Relaxed structures from a DFT study of Al vacancy in Pt2Al3 (P-3m1)

They can include metastable forms and reference structures, such as a clean host or a free molecule. Learned potentials proposed many of the starting structures, and made any amorphous part.

A periodic cell (Al80Pt54), relaxed in r2SCAN:
134
Lattice="12.636 0 0 -6.318 10.9431 0 0 0 15.5747" pbc="T T T"
Al 4.202 0 0
Al 8.434 0 0
Al -2.101 3.639 0
Al 2.101 3.639 0
Al -4.217 7.304 0
Al 0 7.295 0.02
Al 4.217 7.304 0
Pt 0 2.434 0.86
Pt 4.227 2.441 0.878
Pt 8.408 2.441 0.878
Pt -2.108 6.078 0.868
Pt 2.108 6.078 0.868
Pt 6.318 6.061 0.878
Pt -4.209 9.726 0.86
Pt 0 9.73 0.868
Pt 4.209 9.726 0.86
Al 2.051 1.184 1.802
Al 6.318 1.219 1.838
Al 10.585 1.184 1.802
Al 0 4.828 1.818
Al 4.214 4.862 1.838
Al 8.421 4.862 1.838
Al -2.137 8.529 1.818
Al 2.136 8.529 1.818
Al 6.318 8.576 1.802
Al 0 2.426 3.349
Al -4.217 9.73 3.349
Al 4.217 9.73 3.349
Al 4.196 2.422 3.357
Al 8.44 2.422 3.357
Al -2.1 6.083 3.353
Al 2.1 6.083 3.353
Al 6.318 6.099 3.357
Al 0 9.72 3.353
Pt 2.102 1.214 4.321
Pt 6.318 1.213 4.331
Pt 10.534 1.214 4.321
Pt 0 4.862 4.323
Pt 4.21 4.865 4.331
Pt 8.426 4.865 4.331
Pt -2.107 8.512 4.323
Pt 2.107 8.512 4.323
Pt 6.318 8.516 4.321
Al 0 0 5.198
Al 4.21 0 5.184
Al 8.426 0 5.184
Al -2.106 3.646 5.184
Al 2.105 3.646 5.184
Al 6.318 3.648 5.175
Al -4.213 7.297 5.184
Al 0 7.295 5.188
Al 4.213 7.297 5.184
Pt 0 2.432 6.055
Pt 4.211 2.432 6.058
Pt 8.425 2.432 6.058
Pt -2.105 6.08 6.057
Pt 2.104 6.08 6.058
Pt 6.318 6.08 6.059
Pt -4.212 9.727 6.055
Pt 0 9.726 6.058
Pt 4.212 9.727 6.055
Al 2.107 1.216 7.022
Al 6.318 1.217 7.023
Al 10.529 1.216 7.022
Al 0 4.863 7.021
Al 4.213 4.863 7.023
Al 8.423 4.863 7.023
Al -2.107 8.512 7.021
Al 2.107 8.512 7.021
Al 6.318 8.511 7.021
Al 0 2.433 8.553
Al 4.211 2.431 8.553
Al 8.425 2.431 8.553
Al -2.105 6.08 8.551
Al 2.105 6.08 8.551
Al 6.318 6.081 8.553
Al -4.212 9.727 8.553
Al 0 9.726 8.551
Al 4.211 9.727 8.553
Pt 2.106 1.216 9.519
Pt 6.318 1.218 9.517
Pt 10.53 1.216 9.519
Pt 0 4.863 9.516
Pt 4.213 4.863 9.517
Pt 8.423 4.863 9.517
Pt -2.107 8.512 9.516
Pt 2.106 8.512 9.516
Pt 6.318 8.511 9.519
Al 0 0 10.376
Al 4.21 0 10.39
Al 8.426 0 10.39
Al -2.105 3.646 10.39
Al 2.105 3.646 10.39
Al 6.318 3.648 10.387
Al -4.213 7.297 10.39
Al 0 7.296 10.4
Al 4.213 7.297 10.39
Pt -2.108 6.078 11.243
Pt 2.108 6.078 11.243
Pt 0 9.73 11.243
Pt 0 2.427 11.254
Pt 4.211 2.431 11.252
Pt 8.425 2.431 11.252
Pt 6.318 6.081 11.251
Pt -4.216 9.729 11.254
Pt 4.216 9.729 11.254
Al 2.101 1.213 12.225
Al 6.318 1.223 12.221
Al 10.535 1.213 12.226
Al 0 4.845 12.217
Al 4.218 4.86 12.221
Al 8.418 4.86 12.221
Al -2.122 8.521 12.217
Al 2.122 8.521 12.217
Al 6.318 8.517 12.225
Al -2.103 6.081 13.737
Al 2.103 6.081 13.736
Al 0 9.724 13.736
Al 0 2.368 13.773
Al 4.181 2.414 13.756
Al 8.455 2.414 13.756
Al 6.318 6.115 13.756
Al -4.267 9.759 13.772
Al 4.267 9.759 13.772
Pt 2.108 1.217 14.714
Pt 6.318 1.213 14.707
Pt 10.528 1.217 14.715
Pt 0 4.881 14.696
Pt 4.21 4.865 14.707
Pt 8.426 4.865 14.707
Pt -2.091 8.502 14.696
Pt 2.09 8.502 14.696
Pt 6.318 8.509 14.714
Al 6.318 3.648 15.554

A periodic cell (Al80Pt54), relaxed in r2SCAN:
134
Lattice="12.636 0 0 -6.318 10.9431 0 0 0 15.5747" pbc="T T T"
Al 0 0.001 0.006
Al 4.203 0.006 0.032
Al 8.433 0.006 0.033
Al -2.106 3.648 0.006
Al 2.105 3.648 0.006
Al 6.318 3.642 0.009
Al -4.207 7.299 0.01
Al 0 7.285 0.032
Al 4.207 7.299 0.009
Pt 0 2.432 0.739
Pt 4.204 2.436 0.866
Pt 8.431 2.436 0.866
Pt -2.106 6.072 0.866
Pt 2.105 6.072 0.866
Pt 6.318 6.08 0.871
Pt -4.219 9.732 0.866
Pt 0 9.728 0.865
Pt 4.219 9.732 0.866
Al 6.317 1.223 1.831
Al 4.207 4.862 1.836
Al 8.428 4.862 1.836
Al -2.112 8.508 1.831
Al 2.112 8.508 1.831
Al 6.318 8.516 1.836
Al 1.954 1.305 1.899
Al 10.682 1.304 1.899
Al 0 4.688 1.898
Al 4.198 2.414 3.352
Al 8.436 2.414 3.352
Al -2.084 6.078 3.352
Al 2.083 6.078 3.352
Al 6.317 6.08 3.364
Al -4.203 9.749 3.352
Al 0 9.728 3.357
Al 4.203 9.748 3.352
Pt 6.317 1.215 4.322
Pt 4.2 4.858 4.327
Pt 8.434 4.858 4.327
Pt -2.105 8.513 4.322
Pt 2.104 8.513 4.322
Pt 6.318 8.525 4.326
Pt 2.18 1.174 4.362
Pt 10.454 1.173 4.362
Pt 0 4.95 4.362
Al -0.001 0.063 5.054
Al -2.053 3.617 5.055
Al 2.052 3.617 5.054
Al 6.317 3.65 5.191
Al 0 7.3 5.206
Al 4.213 7.295 5.191
Al 8.422 7.295 5.191
Al -2.103 10.941 5.206
Al 2.101 10.941 5.207
Pt -0.001 2.433 6.039
Pt 4.22 2.446 6.068
Pt 8.415 2.447 6.068
Pt -2.123 6.08 6.067
Pt 2.122 6.08 6.068
Pt 6.317 6.08 6.054
Pt -4.221 9.714 6.067
Pt -0.001 9.728 6.061
Pt 4.22 9.714 6.068
Al 2.089 1.226 7.014
Al 6.318 1.23 7.023
Al 10.546 1.226 7.014
Al 0 4.845 7.014
Al 4.205 4.86 7.024
Al 8.431 4.86 7.023
Al -2.118 8.505 7.023
Al 2.117 8.505 7.023
Al 6.318 8.52 7.023
Al -0.001 2.432 8.526
Al 4.208 2.432 8.55
Al 8.427 2.432 8.55
Al -2.105 6.077 8.55
Al 6.318 6.08 8.546
Al -4.214 9.731 8.55
Al 0 9.728 8.549
Al 4.214 9.731 8.55
Al 2.104 6.077 8.55
Pt 2.104 1.217 9.514
Pt 6.318 1.215 9.519
Pt 10.531 1.217 9.514
Pt 0 4.862 9.514
Pt 4.213 4.865 9.522
Pt 8.423 4.865 9.522
Pt -2.105 8.512 9.519
Pt 2.105 8.512 9.519
Pt 6.318 8.511 9.522
Al 0 0.002 10.383
Al 4.21 0.001 10.379
Al 8.425 0.001 10.379
Al -2.105 3.647 10.382
Al 2.104 3.647 10.383
Al 6.318 3.648 10.38
Al -4.213 7.296 10.38
Al 0 7.294 10.379
Al 4.212 7.296 10.38
Pt 0 2.432 11.243
Pt 4.213 2.432 11.248
Pt 8.422 2.433 11.249
Pt -2.107 6.081 11.249
Pt 2.107 6.081 11.248
Pt -4.212 9.726 11.249
Pt 4.211 9.726 11.249
Pt 6.318 6.08 11.251
Pt 0 9.728 11.251
Al 2.107 1.215 12.215
Al 6.318 1.215 12.218
Al 10.528 1.215 12.215
Al 0 4.866 12.214
Al 4.211 4.864 12.217
Al 8.425 4.864 12.217
Al -2.105 8.513 12.217
Al 2.104 8.513 12.217
Al 6.318 8.512 12.217
Al 0 2.432 13.734
Al 4.215 2.426 13.745
Al 8.421 2.426 13.746
Al -2.103 6.085 13.746
Al 2.102 6.085 13.745
Al 6.318 6.08 13.745
Al -4.206 9.728 13.745
Al 0 9.728 13.748
Al 4.205 9.728 13.746
Pt 2.127 1.204 14.7
Pt 6.318 1.212 14.711
Pt 10.508 1.204 14.7
Pt 0 4.889 14.7
Pt 4.215 4.866 14.705
Pt 8.42 4.866 14.705
Pt -2.103 8.514 14.711
Pt 2.103 8.514 14.711
Pt 6.318 8.508 14.705
